Relaxed structures: amorphous SiO2/HfO2 with an oxide layer of 75% Pr and 25% Ta

Each slab has the added oxide between SiO2 below and HfO2 above. Learned potentials melted, quenched and relaxed it. DFT then relaxed only its middle, for up to 12 steps.

A slab (Hf24O110Pr6Si24Ta2), relaxed in r2SCAN:
166
Lattice="10.5 0 0 0 10.5 0 0 0 30" pbc="T T F"
O 9.397 2.346 5.488
O 0.727 4.237 5.521
O 8.346 4.826 5.495
Si 9.644 3.925 5.89
O 1.41 1.772 5.958
O 10.32 10.194 5.979
O 6.551 6.678 6.101
O 3.377 3.662 6.165
Si 10.37 1.303 6.274
Si 1.814 3.294 6.368
O 2.364 9.515 6.483
Si 7.235 5.285 6.611
O 4.699 8.564 6.707
O 6.019 4.172 6.756
Si 0.819 9.331 6.933
O 4.219 6.012 7.026
Si 4.443 4.417 7.149
Si 5.361 7.169 7.093
O 0.429 7.787 7.262
O 9.6 4.135 7.477
Si 3.451 9.07 7.611
O 9.992 1.498 7.855
O 1.483 3.366 7.966
O 7.773 5.666 8.121
O 2.749 7.837 8.449
O 0.869 9.965 8.434
Si 0.24 4.218 8.595
Si 1.226 7.245 8.61
O 5.928 7.349 8.621
O 4.053 10.207 8.614
O 4.112 3.984 8.674
O 0.948 5.666 8.707
Si 10.428 0.563 9.109
Si 7.194 6.62 9.272
O 8.966 0.126 9.746
O 6.217 0.361 9.792
O 8.25 7.65 9.951
O 10.406 3.712 10.055
O 0.737 7.677 10.091
Si 4.729 10.272 10.076
O 0.713 1.302 10.315
Si 3.967 3.847 10.289
O 6.649 5.679 10.45
Si 7.609 0.335 10.621
O 2.531 3.184 10.671
O 3.831 5.377 10.832
O 3.67 0.664 10.912
Si 0.979 2.797 10.946
O 4.941 8.91 10.973
O 5.293 3.184 11.055
O 7.618 1.74 11.44
Si 8.391 8.194 11.494
O 7.515 9.549 11.64
Si 0.824 8.061 11.669
O 1.826 9.328 11.724
Si 6.916 5.626 12.022
O 9.829 8.702 11.96
Si 2.734 0.117 12.149
Si 6.532 2.795 12.101
O 7.543 4.16 12.347
O 0.346 3.155 12.384
Si 3.99 5.83 12.359
O 8.012 6.811 12.389
O 3.59 7.37 12.554
Si 4.592 8.664 12.553
O 0.914 6.857 12.739
O 5.553 5.733 12.828
O 1.9 1.21 12.874
O 3.858 9.976 13.144
O 3.203 4.802 13.312
Pr 10.013 5.063 13.43
O 6.062 2.287 13.521
O 5.698 8.361 13.665
Pr 10.397 1.42 13.926
O 9.661 3.307 14.922
Si 3.235 4.796 14.934
O 8.365 0.672 15.212
O 1.666 4.876 15.377
O 3.689 6.303 15.496
Hf 5.01 7.989 15.494
O 8.036 8.51 15.538
O 4.197 3.703 15.616
O 9.707 6.004 15.59
O 0.396 9.691 15.588
Pr 6.104 1.622 15.672
O 3.091 8.957 15.664
O 1.397 1.726 15.794
O 6.325 6.497 15.821
Pr 1.402 7.295 15.962
Ta 9.138 9.844 16.29
O 5.853 9.745 16.355
Hf 2.205 0.097 16.517
Hf 8.213 6.813 16.553
Pr 0.341 3.596 16.792
Pr 5.14 5.016 17.341
O 3.985 0.547 17.511
O 9.519 8.128 17.529
O 6.459 2.878 17.654
O 4.639 7.805 17.732
O 9.232 0.497 17.78
O 7.275 5.886 18.105
O 1.68 7.967 18.154
Ta 5.37 9.532 18.2
O 1.446 0.275 18.34
O 3.013 2.876 18.729
O 10.336 5.676 18.655
O 3.327 5.654 18.816
O 10.23 2.854 18.999
O 6.479 0.421 19.106
O 6.796 8.487 19.119
Hf 10.419 7.615 19.331
Hf 10.278 0.89 19.49
Hf 3.173 1.019 19.468
Hf 3.255 7.53 19.534
Hf 6.675 2.626 19.622
O 3.963 9.548 19.584
O 5.5 4.357 19.752
O 9.473 9.471 19.926
Hf 6.89 5.949 20.003
O 8.031 4.17 20.137
Hf 3.345 4.134 20.167
Hf 10.111 4.424 20.211
Hf 7.573 9.77 20.399
O 8.389 1.331 20.474
O 4.863 1.859 20.459
O 8.695 6.824 20.51
O 5.063 6.875 20.522
O 1.526 7.224 20.532
O 1.513 1.333 20.556
O 1.518 4.485 20.678
O 3.293 3.073 22.125
O 6.793 3.075 22.126
O 10.287 3.077 22.127
O 3.292 8.325 22.137
O 6.793 8.327 22.138
O 10.285 8.328 22.139
O 3.294 0.546 22.322
O 6.795 0.547 22.326
O 10.294 0.549 22.326
O 3.295 5.8 22.329
O 6.796 5.8 22.33
O 10.295 5.802 22.333
Hf 1.544 1.662 22.608
Hf 5.046 1.661 22.608
Hf 8.544 1.665 22.611
Hf 1.544 6.914 22.622
Hf 5.046 6.913 22.622
Hf 8.544 6.918 22.625
Hf 3.295 4.324 23.711
Hf 6.796 4.324 23.713
Hf 10.295 4.326 23.714
Hf 3.294 9.58 23.717
Hf 6.794 9.579 23.72
Hf 10.293 9.581 23.721
O 1.545 0.227 24.139
O 5.043 0.227 24.14
O 8.544 0.228 24.142
O 1.543 3.032 24.079
O 5.044 3.031 24.08
O 8.543 3.032 24.086
O 1.548 5.472 24.145
O 5.045 5.471 24.144
O 8.546 5.473 24.146
O 1.541 8.285 24.092
O 5.043 8.284 24.094
O 8.541 8.285 24.1

A slab (Hf24O110Pr6Si24Ta2), relaxed in r2SCAN:
166
Lattice="10.5 0 0 0 10.5 0 0 0 30" pbc="T T F"
O 9.19 0.723 5.382
O 6.332 1.3 5.362
O 3.861 0.31 5.525
O 1.359 10.039 5.608
O 3.289 8.157 5.789
O 3.444 5.372 5.941
Si 7.74 1.018 6.136
Si 4.929 1.329 6.215
Si 2.856 9.693 6.171
Si 10.483 0.13 6.254
O 4.402 2.863 6.296
Si 3.821 6.833 6.568
O 5.456 6.79 6.585
O 1.947 3.514 6.941
Si 3.469 4.04 6.891
O 7.414 4.981 6.855
O 7.447 10.14 6.918
O 8.003 7.577 6.951
O 0.426 1.409 7.124
O 7.867 2.301 7.123
O 9.841 3.925 7.089
O 9.927 9.384 7.127
Si 6.879 6.454 7.28
Si 0.567 2.962 7.515
Si 8.284 3.799 7.55
Si 8.409 9.022 7.556
O 5.157 0.792 7.749
O 3.045 9.826 7.801
O 3.082 6.84 8.046
O 3.98 4.497 8.396
O 5.314 8.679 8.569
Si 4.472 10.071 8.575
O 6.716 6.516 8.899
O 0.556 2.949 9.133
O 8.104 3.951 9.142
O 8.279 9.181 9.148
Si 3.306 5.742 9.207
Si 5.624 7.473 9.603
O 1.964 5.214 9.884
O 4.281 10.393 10.136
O 4.37 6.593 10.18
Si 1.28 3.771 10.371
Si 7.593 9.24 10.612
O 6.892 0.188 10.85
O 6.301 8.221 10.856
O 2.576 2.936 10.965
O 5.144 2.133 11.091
Si 5.342 0.548 11.162
Pr 8.477 4.451 11.308
O 0.178 4.086 11.454
Si 3.981 3.075 11.749
O 8.661 8.808 11.722
O 4.627 4.502 11.874
O 7.515 6.475 12.433
O 10.099 6.721 12.544
O 4.887 0.051 12.666
O 2.424 6.614 12.758
Si 8.676 7.524 12.751
O 8.03 2.919 12.931
Pr 4.715 6.373 12.99
O 3.802 2.428 13.283
Si 0.996 6.654 13.425
Si 4.702 1.173 13.833
O 0.891 8.139 14.212
O 8.72 8.339 14.228
Si 7.627 2.406 14.348
O 6.169 1.586 14.363
O 0.718 5.586 14.649
O 3.849 5.113 15.027
O 4.494 7.661 15.111
Si 10.078 8.545 15.131
O 3.913 0.739 15.15
O 7.37 6.165 15.164
O 8.484 1.392 15.263
O 7.207 3.563 15.454
Pr 2.663 9.319 15.637
O 0.049 9.966 15.647
Pr 2.932 2.934 15.904
Si 7.805 4.941 16.047
Si 3.856 6.408 15.983
O 0.89 2.056 16.078
O 2.346 6.928 16.442
O 9.953 7.485 16.361
O 9.371 4.703 16.529
Pr 6.895 7.992 16.475
Ta 0.547 5.824 16.564
Hf 9.906 1.094 16.748
Pr 6.492 1.254 16.977
O 1.741 4.479 17.1
O 5.286 9.583 17.134
O 4.969 6.243 17.196
O 4.956 3.268 17.302
O 8.215 9.951 17.269
O 7.241 5.228 17.602
O 2.211 10.08 17.561
O 8.411 2.251 17.88
Ta 5.34 4.702 18.413
O 0.154 5.77 18.571
O 10.354 0.402 18.736
O 2.812 2.558 18.757
Hf 8.714 4.098 18.817
O 7.006 8.171 18.908
O 10.477 3.14 19.023
O 3.393 8.025 19.014
O 3.553 5.11 19.083
O 10.428 8.418 19.115
Hf 5.075 9.285 19.097
Hf 1.691 4.214 19.192
Hf 8.733 9.6 19.206
O 6.355 0.447 19.297
O 6.733 3.564 19.299
Hf 1.726 9.571 19.347
O 3.708 10.469 19.842
O 5.526 5.774 20.162
O 8.624 5.757 20.186
Hf 10.467 6.893 20.421
Hf 10.348 1.684 20.456
Hf 3.237 1.758 20.499
Hf 6.953 1.929 20.524
Hf 3.466 6.736 20.489
O 8.619 0.536 20.618
O 1.654 5.71 20.641
Hf 7.051 6.981 20.576
O 1.481 0.523 20.732
O 8.688 3.064 20.893
O 5.069 2.603 20.994
O 1.626 3.053 21.008
O 1.71 8.163 20.986
O 5.225 8.206 20.965
O 8.687 8.259 20.983
O 3.404 1.798 22.63
O 6.907 1.797 22.629
O 10.408 1.797 22.628
O 3.405 7.047 22.634
O 6.904 7.049 22.633
O 10.409 7.048 22.633
O 3.406 4.32 22.826
O 6.907 4.32 22.824
O 10.405 4.319 22.821
O 3.409 9.572 22.823
O 6.905 9.569 22.827
O 10.406 9.569 22.824
Hf 1.655 3.202 23.114
Hf 5.156 3.202 23.114
Hf 8.656 3.201 23.114
Hf 1.657 8.452 23.117
Hf 5.155 8.45 23.12
Hf 8.656 8.451 23.118
Hf 3.408 0.536 24.211
Hf 6.907 0.535 24.212
Hf 10.407 0.536 24.21
Hf 3.405 5.786 24.215
Hf 6.906 5.785 24.213
Hf 10.407 5.785 24.212
O 1.655 1.825 24.586
O 5.157 1.82 24.581
O 8.656 1.821 24.582
O 1.653 4.634 24.64
O 5.157 4.63 24.643
O 8.656 4.632 24.641
O 1.656 7.076 24.589
O 5.153 7.071 24.589
O 8.656 7.072 24.587
O 1.657 9.886 24.64
O 5.155 9.88 24.648
O 8.657 9.882 24.644

A slab (Hf24O110Pr6Si24Ta2), relaxed in r2SCAN:
166
Lattice="10.5 0 0 0 10.5 0 0 0 30" pbc="T T F"
O 3.067 4.83 5.487
O 5.625 4.54 5.606
O 4.667 7.1 5.555
O 2.52 8.545 5.682
O 5.421 1.825 5.867
O 1.335 2.779 5.896
O 0.708 10.421 5.939
Si 4.436 5.567 6
O 0.04 7.7 6.016
O 4.965 9.688 5.999
O 9.241 5.176 6.127
Si 4.02 8.399 6.291
O 3.071 0.876 6.388
O 7.597 3.036 6.365
Si 1.106 8.886 6.399
Si 1.522 1.25 6.502
Si 5.995 3.208 6.471
Si 2.011 4.146 6.528
Si 4.64 0.647 6.633
Si 10.241 6.297 6.794
O 1.077 5.396 6.982
Si 8.636 4.002 7.096
O 4.352 5.691 7.621
O 9.753 3.099 7.837
O 2.792 3.655 7.882
O 3.855 8.33 7.921
O 1.115 1.322 8.047
O 5.402 3.393 7.996
O 1.316 8.785 8.026
O 5.012 0.699 8.217
O 9.558 6.74 8.214
O 7.817 4.798 8.252
Si 4.153 4.334 8.48
Si 10.461 2.067 8.855
Si 2.661 8.774 8.943
Si 8.626 5.834 9.182
O 2.933 10.261 9.506
Si 4.303 0.593 9.629
O 9.473 1.127 9.81
O 0.699 3.091 9.941
O 7.56 6.756 9.916
O 4.061 4.735 10
O 9.563 5.028 10.206
O 3.902 2.03 10.271
O 2.562 7.86 10.274
O 5.293 10.37 10.689
Si 0.151 4.193 11.025
Si 9.035 0.741 11.368
Si 4.597 5.047 11.478
Si 7.232 6.473 11.473
O 6.178 5.229 11.557
O 8.435 9.729 11.573
Si 3.567 2.318 11.821
O 1.217 5.176 11.798
Si 3.013 7.73 11.829
O 7.882 1.704 12.024
O 3.958 6.432 11.963
O 6.543 7.87 11.966
O 2.034 2.281 12.208
Si 4.894 10.195 12.248
O 10.366 0.793 12.333
O 10.114 3.332 12.297
O 4.226 3.702 12.323
O 8.474 6.124 12.361
O 3.805 9.024 12.402
O 4.184 1.093 12.734
Si 7.458 9.016 12.673
O 1.76 7.487 12.84
Si 0.566 2.152 12.906
O 6.243 10.082 13.142
Si 1.396 5.914 13.263
Ta 7.517 1.949 13.941
O 8.083 8.474 14.036
O 2.689 5.352 14.079
O 0.17 6.029 14.317
O 0.844 2.27 14.467
O 8.315 3.475 14.624
Pr 8.119 6.045 14.59
O 5.863 2.213 14.714
O 8.24 0.605 14.906
Pr 3.362 1.888 15.238
O 5.942 5.529 15.317
Hf 3.907 5.754 15.597
Pr 0.458 7.945 15.722
O 2.127 9.537 15.697
O 4.748 7.78 15.909
O 4.754 0.004 16.12
Pr 7.007 9.42 16.113
O 4.035 3.883 16.17
Pr 10.263 3.382 16.401
O 8.725 7.763 16.429
Pr 6.467 3.67 16.64
O 2.27 6.716 16.589
O 8.758 5.17 16.703
Ta 3.626 9.143 16.69
O 1.931 2.025 16.917
O 8.326 2.31 17.221
Hf 8.724 6.653 18.122
O 0.201 7.673 18.159
O 6.824 7.872 18.216
O 0.33 5.105 18.332
O 3.24 10.342 18.292
O 7.391 10.393 18.287
O 3.81 7.97 18.387
O 6.963 5.345 18.52
O 3.73 5.38 18.523
O 0.026 10.423 18.464
Hf 1.715 1.184 18.668
O 0.05 2.469 18.679
Hf 1.871 6.482 18.668
Hf 8.867 1.207 18.797
Hf 5.363 6.664 18.962
O 5.49 3.093 19.261
O 2.312 2.676 19.842
O 8.804 7.965 19.872
Hf 0.066 9.003 19.947
Hf 7.074 9.224 19.943
Hf 3.787 3.945 19.982
Hf 0.072 4.003 19.999
Hf 3.653 9.299 20.05
O 8.55 2.681 20.124
Hf 7.108 4.03 20.08
O 1.865 7.953 20.084
O 1.846 5.202 20.431
O 8.934 5.213 20.384
O 5.382 7.962 20.405
O 8.835 10.439 20.506
O 1.858 10.479 20.487
O 5.337 10.451 20.454
O 5.384 5.301 20.57
O 0.117 4.076 22.133
O 3.615 4.074 22.134
O 7.114 4.075 22.132
O 0.116 9.326 22.131
O 3.615 9.324 22.132
O 7.116 9.325 22.13
O 0.118 1.353 22.326
O 3.617 1.352 22.326
O 7.116 1.352 22.325
O 0.117 6.602 22.326
O 3.616 6.601 22.329
O 7.117 6.601 22.325
Hf 1.866 0.239 22.616
Hf 5.366 0.239 22.615
Hf 8.867 0.239 22.614
Hf 1.866 5.488 22.618
Hf 5.366 5.488 22.617
Hf 8.867 5.489 22.617
Hf 0.117 2.824 23.715
Hf 3.617 2.824 23.717
Hf 7.117 2.824 23.716
Hf 0.117 8.075 23.716
Hf 3.618 8.074 23.716
Hf 7.117 8.074 23.713
O 1.867 1.677 24.14
O 5.367 1.678 24.14
O 8.866 1.677 24.139
O 1.864 4.119 24.092
O 5.366 4.12 24.092
O 8.866 4.117 24.089
O 1.867 6.928 24.142
O 5.368 6.929 24.139
O 8.867 6.927 24.141
O 1.864 9.369 24.09
O 5.367 9.37 24.089
O 8.865 9.368 24.087

A slab (Hf24O110Pr6Si24Ta2), relaxed in r2SCAN:
166
Lattice="10.5 0 0 0 10.5 0 0 0 30" pbc="T T F"
O 4.816 9.271 5.462
O 5.303 1.534 5.588
O 2.946 6.941 5.685
O 7.318 10.379 5.673
O 1.127 8.597 5.776
O 5.71 4.229 5.889
Si 5.718 0.02 6.035
O 1.994 0.681 6.105
O 5.503 6.865 6.17
Si 4.252 7.87 6.177
O 0.053 6.23 6.252
O 3.381 3.003 6.436
O 7.854 5.862 6.387
Si 1.434 7.113 6.37
O 9.991 10.393 6.379
O 0.699 2.908 6.545
Si 5.011 2.874 6.47
Si 1.025 9.971 6.604
Si 8.499 0.38 6.685
O 8.59 2.023 6.662
Si 6.28 5.552 6.676
Si 2.096 2.129 6.861
Si 9.253 5.872 7.22
Si 9.8 2.844 7.392
O 3.852 8.416 7.644
O 5.594 0.103 7.658
O 9.397 4.352 7.758
O 5.571 2.79 8.014
O 1.685 7.072 7.99
O 1.512 9.627 8.134
O 8.112 10.235 8.128
O 6.005 5.307 8.277
O 2.183 1.842 8.466
O 9.069 6.907 8.483
Si 2.499 8.381 8.526
O 10.091 1.973 8.729
Si 6.66 10.375 8.84
Si 5.738 3.947 9.153
O 6.962 8.753 9.357
Si 1 2.062 9.51
Si 8.488 8.072 9.548
O 4.186 3.991 9.78
O 9.679 9.171 9.998
O 1.368 3.528 10.064
O 2.677 8.233 10.125
O 6.416 0.7 10.175
O 6.742 3.694 10.387
O 0.928 0.864 10.598
Si 2.817 4.076 10.658
O 2.552 5.662 10.857
O 8.907 0.994 10.986
O 8.251 7.3 10.957
Si 10.113 10.374 11.041
Si 2.319 7.175 11.323
Si 7.408 0.696 11.496
O 0.78 7.367 11.814
O 2.845 3.288 12.063
Si 6.798 3.535 12.054
Si 7.683 8.089 12.25
O 7.54 9.735 12.222
O 6.831 1.9 12.389
O 6.14 7.663 12.436
O 0.048 10.108 12.547
O 8.199 4.137 12.579
O 3.352 7.355 12.566
O 5.565 4.223 12.774
Pr 1.262 1.64 13.092
Si 10.426 7.043 13.162
O 10.316 5.429 13.304
O 8.856 7.658 13.364
Si 9.274 4.229 13.807
Ta 4.795 7.91 13.77
O 10.062 2.82 13.936
Pr 3.681 4.61 13.861
O 4.8 9.664 14.139
O 0.73 7.615 14.437
O 2.635 2.774 14.652
O 6.065 7.059 14.883
O 8.631 4.729 15.21
O 3.444 6.988 15.183
O 1.408 0.732 15.458
Pr 5.825 0.201 16.039
O 7.598 1.63 15.982
Si 2.457 1.851 15.976
O 4.502 4.55 16.071
Pr 8.811 6.973 16.127
Pr 9.584 0.564 16.23
Ta 1.694 7.318 16.155
O 0.885 5.77 16.38
O 3.953 1.575 16.558
Hf 5.224 6.453 16.63
O 7.803 9.26 16.621
O 0.306 8.58 16.784
O 4.813 8.451 17.038
O 1.911 2.74 17.245
O 7.08 6.022 17.169
Pr 7.752 3.613 17.278
Hf 3.968 3.582 17.835
O 9.675 2.309 17.922
O 2.367 7.537 18.055
O 5.791 2.852 18.279
O 9.543 5.008 18.306
O 4.827 5.493 18.373
O 5.857 0.006 18.454
O 9.505 10.291 18.468
Hf 0.593 3.715 18.557
O 2.363 4.731 18.57
O 2.355 10.075 18.596
Hf 7.616 9.2 18.671
O 9.041 7.735 18.775
Hf 0.606 8.902 18.829
Hf 4.176 8.973 18.853
O 6.194 7.971 19.317
O 3.79 2.292 19.581
Hf 5.794 1.485 19.841
Hf 9.354 1.224 19.929
O 7.68 2.272 19.895
O 0.725 2.263 19.965
Hf 9.427 6.144 19.964
Hf 2.421 6.184 19.957
Hf 2.357 0.996 20.062
Hf 5.681 6.183 20.052
O 0.699 7.395 20.101
O 3.918 7.539 20.186
O 0.561 4.91 20.429
O 7.555 5.388 20.4
O 7.748 10.251 20.419
O 0.573 10.235 20.478
O 4.16 10.381 20.468
O 4.061 5.016 20.618
O 2.346 0.984 22.117
O 5.842 0.981 22.118
O 9.347 0.98 22.123
O 2.348 6.234 22.125
O 5.844 6.231 22.127
O 9.343 6.23 22.127
O 2.341 3.708 22.319
O 5.842 3.706 22.319
O 9.347 3.703 22.318
O 2.342 8.959 22.322
O 5.845 8.953 22.317
O 9.343 8.955 22.314
Hf 0.594 4.819 22.611
Hf 4.093 4.821 22.612
Hf 7.596 4.82 22.609
Hf 0.592 10.071 22.604
Hf 4.095 10.068 22.605
Hf 7.593 10.069 22.604
Hf 2.343 2.231 23.704
Hf 5.842 2.233 23.702
Hf 9.344 2.234 23.705
Hf 2.343 7.484 23.709
Hf 5.845 7.482 23.709
Hf 9.344 7.486 23.706
O 0.601 0.938 24.077
O 4.095 0.938 24.076
O 7.587 0.941 24.074
O 0.592 3.378 24.137
O 4.09 3.378 24.133
O 7.595 3.38 24.129
O 0.6 6.191 24.081
O 4.094 6.188 24.086
O 7.596 6.19 24.082
O 0.589 8.631 24.131
O 4.095 8.628 24.13
O 7.595 8.632 24.13

A slab (Hf24O110Pr6Si24Ta2), relaxed in r2SCAN:
166
Lattice="10.5 0 0 0 10.5 0 0 0 30" pbc="T T F"
O 3.835 1.949 5.485
O 5.42 7.312 5.483
O 7.179 9.641 5.645
O 4.566 9.791 5.567
O 4.214 4.76 5.732
O 2.009 0.063 5.918
O 2.869 7.014 6.022
O 0.617 8.298 5.975
Si 5.799 8.831 6.05
O 9.753 10.49 5.976
Si 3.579 0.453 6.128
O 0.619 5.64 6.111
Si 4.319 6.324 6.227
O 7.817 1.751 6.334
Si 3.627 3.347 6.331
Si 8.202 0.136 6.457
O 2.006 3.444 6.508
Si 0.658 9.84 6.473
O 9.778 3.491 6.619
Si 1.352 7.005 6.571
Si 0.667 4.243 6.941
Si 8.435 2.931 7.319
O 5.976 8.555 7.643
O 3.978 0.544 7.706
O 4.425 3.103 7.726
O 7.401 4.099 7.842
O 4.625 6.351 7.83
O 0.725 9.852 8.082
O 8.092 10.269 8.051
O 1.272 7.04 8.204
O 0.771 4.534 8.539
Si 4.677 1.736 8.565
O 8.822 2.155 8.685
Si 5.634 7.336 8.656
O 6.238 1.427 8.889
Si 7.788 0.97 9.1
O 6.863 6.361 9.105
Si 7.096 4.781 9.27
Si 0.906 5.949 9.334
Si 1.431 10.02 9.504
O 2.95 9.451 9.623
O 1.395 1.085 9.875
O 3.885 1.854 10.01
O 5.731 4.268 10.021
O 10.069 6.593 10.008
O 4.906 7.811 9.977
O 8.291 4.397 10.315
O 2.017 5.887 10.49
O 0.593 9.116 10.544
O 8.004 0.518 10.623
Si 3.925 8.827 10.743
Si 2.534 1.664 10.949
Si 10.165 7.861 11.012
O 8.724 8.538 11.215
O 4.961 9.843 11.428
Si 5.426 4.804 11.514
O 1.907 2.977 11.656
O 4.282 5.85 11.701
O 3.002 7.996 11.844
Si 8.471 10.028 11.834
Si 8.136 4.485 11.937
Si 2.752 6.347 11.853
O 2.537 0.525 12.118
O 6.809 5.406 12.17
O 0.389 7.458 12.386
O 7.65 2.979 12.547
O 5.013 3.539 12.461
O 9.727 0.224 12.583
O 9.513 4.797 12.647
O 7.244 9.713 12.849
Pr 0.069 2.507 12.873
Si 5.666 10.082 12.86
O 5.687 1.167 13.138
Si 6.176 2.663 13.232
O 2.258 5.646 13.224
Pr 1.277 9.573 13.369
O 4.883 9.284 13.985
Pr 0.277 6.188 14.294
O 9.773 8.365 14.598
O 6.023 3.171 14.744
Pr 3.869 4.431 14.669
O 1.016 1.344 14.881
O 0.015 3.811 14.893
O 2.173 8.01 14.906
O 4.816 6.409 14.989
Hf 3.991 8.371 15.478
O 8.072 0.157 15.69
O 7.069 7.624 15.751
Ta 8.456 8.862 15.78
Ta 0.816 2.686 16.187
O 2.187 4.084 16.308
Pr 7.168 2.095 16.543
O 3.734 10.112 16.488
Hf 6.04 6.082 16.63
O 7.542 4.613 16.743
O 4.67 4.574 16.985
O 4.522 7.506 17.309
O 9.903 2.562 17.384
O 9.32 8.402 17.371
O 5.312 1.632 17.778
O 2.068 2.153 17.922
Hf 3.558 0.702 18.09
Hf 3.191 4.252 18.313
O 1.87 6.036 18.442
O 6.915 9.495 18.526
O 6.92 6.288 18.555
Hf 8.017 4.528 18.693
O 2.418 9.38 18.707
O 7.528 2.632 18.796
Hf 3.263 7.508 18.87
Hf 8.67 8.834 19.176
O 4.196 5.687 19.403
O 9.801 4.695 19.476
O 9.889 10.382 19.514
O 4.137 3.096 19.569
Pr 0.327 2.332 19.812
O 4.546 0.469 19.885
Hf 5.855 2.238 19.914
O 10.116 7.7 19.997
Hf 0.731 5.944 20.147
O 4.689 7.984 20.209
Hf 1.033 9.446 20.198
Hf 5.906 9.596 20.214
Hf 5.863 6.265 20.264
O 1.756 4.224 20.515
O 6.847 4.394 20.48
O 1.785 0.725 20.656
O 7.081 0.716 20.721
O 2.041 7.616 20.66
O 7.288 7.872 20.659
O 0.7 2.484 22.302
O 5.946 2.5 22.3
O 0.704 5.987 22.303
O 5.949 5.99 22.301
O 0.697 9.493 22.296
O 5.947 9.488 22.293
O 3.224 2.494 22.5
O 8.474 2.494 22.495
O 3.227 5.991 22.496
O 8.479 5.988 22.49
O 3.224 9.493 22.488
O 8.471 9.489 22.5
Hf 2.109 0.742 22.782
Hf 7.362 0.742 22.782
Hf 2.111 4.242 22.788
Hf 7.358 4.242 22.785
Hf 2.111 7.743 22.78
Hf 7.36 7.737 22.782
Hf 4.695 2.494 23.886
Hf 9.945 2.489 23.884
Hf 4.696 5.993 23.886
Hf 9.944 5.988 23.883
Hf 4.695 9.492 23.877
Hf 9.947 9.489 23.881
O 5.987 0.744 24.249
O 0.738 7.744 24.25
O 0.738 0.737 24.256
O 3.548 0.741 24.308
O 8.798 0.743 24.309
O 0.738 4.238 24.258
O 3.547 4.245 24.317
O 5.989 4.245 24.26
O 8.797 4.242 24.312
O 3.548 7.746 24.307
O 5.989 7.742 24.253
O 8.798 7.735 24.309
